Relaxed structures: ZnTe/ZnSe on ZnSe0.5Te0.5(110)

Each layer is strained to the substrate's lattice, and an alloy is one quasirandom cell.

Bulk ZnTe, strained in its (110) plane (ZnTe), relaxed in r2SCAN+rVV10:
{"group": "Imm2", "cell": {"a": 4.149, "b": 4.431, "c": 5.867}, "sites": [["Te", "2b", 0, 0.5, 0.2437], ["Zn", "2a", 0, 0, 0.0063]]}

Bulk ZnSe, strained in its (110) plane (ZnSe), relaxed in r2SCAN+rVV10:
{"group": "Imm2", "cell": {"a": 3.891, "b": 4.149, "c": 5.867}, "sites": [["Se", "2b", 0, 0.5, 0.4954], ["Zn", "2a", 0, 0, 0.2546]]}

A superlattice of the two layers (8 Se, 8 Te and 16 Zn atoms), relaxed in r2SCAN:
32
Lattice="4.1486 0 0 0 5.867 0 0 0 33.2883" pbc="T T T"
Zn 0 0.093 1.061
Te 2.074 4.394 1.109
Te 0 1.463 3.304
Zn 2.074 3.014 3.33
Zn 0 0.07 5.523
Te 2.074 4.394 5.548
Te 0 1.455 7.748
Zn 2.074 2.995 7.763
Zn 0 0.064 9.966
Te 2.074 4.391 9.977
Te 0 1.463 12.179
Zn 2.074 3.005 12.199
Zn 0 0.081 14.397
Te 2.074 4.396 14.42
Te 0 1.462 16.616
Zn 2.074 3.029 16.664
Se 2.074 4.397 18.702
Zn 0 5.774 18.734
Se 0 1.459 20.647
Zn 2.074 2.863 20.634
Se 2.074 4.396 22.576
Zn 0 5.812 22.592
Se 0 1.469 24.536
Zn 2.074 2.885 24.528
Se 2.074 4.404 26.474
Zn 0 5.819 26.485
Se 0 1.463 28.435
Zn 2.074 2.877 28.413
Se 2.075 4.39 30.362
Zn 0 5.794 30.377
Se 0 1.461 32.311
Zn 2.075 2.84 32.278
